Relaxed surfaces of Se8Bi4PbLaO (Cm)

Miller indices refer to the conventional cell with roughly a = 21.2 Å, b = 4.1 Å, c = 9.8 Å, beta = 103.9°. A slab's termination, or an adsorbate's site, needn't be the most stable one. Unless it was free, the lattice is the bulk crystal's, which may come from another functional.

A (001) slab (4 Bi, 1 La, 1 O, 1 Pb and 8 Se atoms), relaxed in RPBE with the first 3 atoms held:
15
Lattice="4.1546 0 0 2.0773 10.9566 0 0 0 22.9123" pbc="T T F"
Se 2.077 4.785 11.346
Se 4.155 8.415 11.503
Se 4.155 1.176 11.659
Se 2.077 2.405 7.812
Se 4.155 6.014 7.885
Se 2.077 9.653 7.934
Bi 4.155 3.609 9.361
Bi 2.077 7.288 9.499
Pb 4.155 10.942 9.527
Bi 4.155 5.983 13.351
Bi 2.077 9.772 13.5
La 2.077 2.713 13.652
O 4.155 3.681 14.095
Se 2.077 7.068 14.987
Se 4.155 10.892 15.093

A (001) slab with H added as an adsorbate (8 Bi, 1 H, 2 La, 2 O, 2 Pb and 16 Se atoms), relaxed in RPBE with the first 18 atoms held:
31
Lattice="8.3092 0 0 2.0773 10.9566 0 0 0 22.9123" pbc="T T F"
Se 2.077 2.405 6.562
Se 6.232 2.405 6.562
Se 4.155 6.014 6.635
Se 8.309 6.014 6.635
Se 2.077 9.653 6.684
Se 6.232 9.653 6.684
Bi 4.155 3.609 8.111
Bi 8.309 3.609 8.111
Bi 2.077 7.288 8.249
Bi 6.232 7.288 8.249
Pb 4.155 10.942 8.277
Pb 8.309 10.942 8.277
Se 2.077 4.785 10.096
Se 6.232 4.785 10.096
Se 4.155 8.415 10.253
Se 8.309 8.415 10.253
Se 4.155 1.176 10.409
Se 8.309 1.176 10.409
Bi 8.306 6.135 11.991
Bi 4.164 6.216 11.979
La 1.963 2.605 12.332
La 6.346 2.606 12.333
Bi 2.07 9.802 12.313
Bi 6.24 9.85 12.291
O 8.31 3.442 12.909
O 4.157 3.476 13.235
Se 2.082 7.152 13.696
Se 6.232 7.152 13.687
Se 4.146 10.888 13.908
Se 8.319 10.89 13.916
H 4.157 3.804 14.152

A (001) slab (8 Bi, 2 La, 2 O, 2 Pb and 16 Se atoms), relaxed in RPBE with the first 18 atoms held:
30
Lattice="8.3092 0 0 2.0773 10.9566 0 0 0 22.9123" pbc="T T F"
Se 2.077 2.405 6.562
Se 6.232 2.405 6.562
Se 4.155 6.014 6.635
Se 8.309 6.014 6.635
Se 2.077 9.653 6.684
Se 6.232 9.653 6.684
Bi 4.155 3.609 8.111
Bi 8.309 3.609 8.111
Bi 2.077 7.288 8.249
Bi 6.232 7.288 8.249
Pb 4.155 10.942 8.277
Pb 8.309 10.942 8.277
Se 2.077 4.785 10.096
Se 6.232 4.785 10.096
Se 4.155 8.415 10.253
Se 8.309 8.415 10.253
Se 4.155 1.176 10.409
Se 8.309 1.176 10.409
Bi 4.157 5.975 12.104
Bi 8.311 5.975 12.105
Bi 2.079 9.766 12.247
Bi 6.234 9.763 12.247
La 2.079 2.707 12.399
La 6.232 2.707 12.399
O 4.156 3.678 12.844
O 8.31 3.677 12.845
Se 2.081 7.058 13.741
Se 6.233 7.057 13.741
Se 4.157 10.888 13.84
Se 8.311 10.886 13.84

A (001) slab with OH added as an adsorbate (8 Bi, 1 H, 2 La, 3 O, 2 Pb and 16 Se atoms), relaxed in RPBE with the first 18 atoms held:
32
Lattice="8.3092 0 0 2.0773 10.9566 0 0 0 22.9123" pbc="T T F"
Se 2.077 2.405 6.562
Se 6.232 2.405 6.562
Se 4.155 6.014 6.635
Se 8.309 6.014 6.635
Se 2.077 9.653 6.684
Se 6.232 9.653 6.684
Bi 4.155 3.609 8.111
Bi 8.309 3.609 8.111
Bi 2.077 7.288 8.249
Bi 6.232 7.288 8.249
Pb 4.155 10.942 8.277
Pb 8.309 10.942 8.277
Se 2.077 4.785 10.096
Se 6.232 4.785 10.096
Se 4.155 8.415 10.253
Se 8.309 8.415 10.253
Se 4.155 1.176 10.409
Se 8.309 1.176 10.409
Bi 2.122 9.68 11.878
Bi 4.113 5.883 12.14
Bi 8.334 5.87 12.14
Bi 6.356 9.667 12.193
La 6.179 2.693 12.417
La 2.047 2.535 12.495
O 4.13 3.706 12.863
O 8.29 3.667 12.871
O 0.969 0.443 13.381
Se 2.084 7.084 13.724
Se 6.237 7.083 13.722
Se 6.143 0.039 14.083
H 1.071 0.058 14.269
Se 3.781 0.387 14.441

A (001) slab with OH added as an adsorbate (8 Bi, 1 H, 2 La, 3 O, 2 Pb and 16 Se atoms), relaxed in RPBE with the first 18 atoms held:
32
Lattice="8.3092 0 0 2.0773 10.9566 0 0 0 22.9123" pbc="T T F"
Se 2.077 2.405 6.562
Se 6.232 2.405 6.562
Se 4.155 6.014 6.635
Se 8.309 6.014 6.635
Se 2.077 9.653 6.684
Se 6.232 9.653 6.684
Bi 4.155 3.609 8.111
Bi 8.309 3.609 8.111
Bi 2.077 7.288 8.249
Bi 6.232 7.288 8.249
Pb 4.155 10.942 8.277
Pb 8.309 10.942 8.277
Se 2.077 4.785 10.096
Se 6.232 4.785 10.096
Se 4.155 8.415 10.253
Se 8.309 8.415 10.253
Se 4.155 1.176 10.409
Se 8.309 1.176 10.409
O 4.158 2.54 11.652
Bi 8.274 6.035 12.006
Bi 4.063 6.139 12.08
La 6.407 2.581 12.33
Bi 2.065 9.789 12.27
Bi 6.225 9.664 12.412
La 1.987 2.728 12.587
O 8.256 3.704 12.931
O 3.67 4.108 13.652
Se 2.029 7.205 13.704
Se 6.205 7.112 13.765
Se 4.135 10.85 13.924
Se 8.319 10.865 13.917
H 3.545 4.563 14.503

A (001) slab (8 Bi, 2 La, 2 O, 2 Pb and 16 Se atoms), relaxed in RPBE with the first 18 atoms held:
30
Lattice="8.3092 0 0 2.0773 10.9566 0 0 0 22.9123" pbc="T T F"
Se 2.077 2.405 6.562
Se 6.232 2.405 6.562
Se 4.155 6.014 6.635
Se 8.309 6.014 6.635
Se 2.077 9.653 6.684
Se 6.232 9.653 6.684
Bi 4.155 3.609 8.111
Bi 8.309 3.609 8.111
Bi 2.077 7.288 8.249
Bi 6.232 7.288 8.249
Pb 4.155 10.942 8.277
Pb 8.309 10.942 8.277
Se 2.077 4.785 10.096
Se 6.232 4.785 10.096
Se 4.155 8.415 10.253
Se 8.309 8.415 10.253
Se 4.155 1.176 10.409
Se 8.309 1.176 10.409
Bi 2.071 9.54 11.751
Bi 4.167 5.948 12.141
Bi 8.308 5.876 12.15
Bi 6.238 9.774 12.146
La 2.13 2.723 12.338
La 6.198 2.717 12.345
O 4.162 3.727 12.846
O 8.311 3.639 12.865
Se 2.073 7.132 13.689
Se 6.241 7.085 13.731
Se 2.959 0.29 14.326
Se 5.379 0.28 14.323
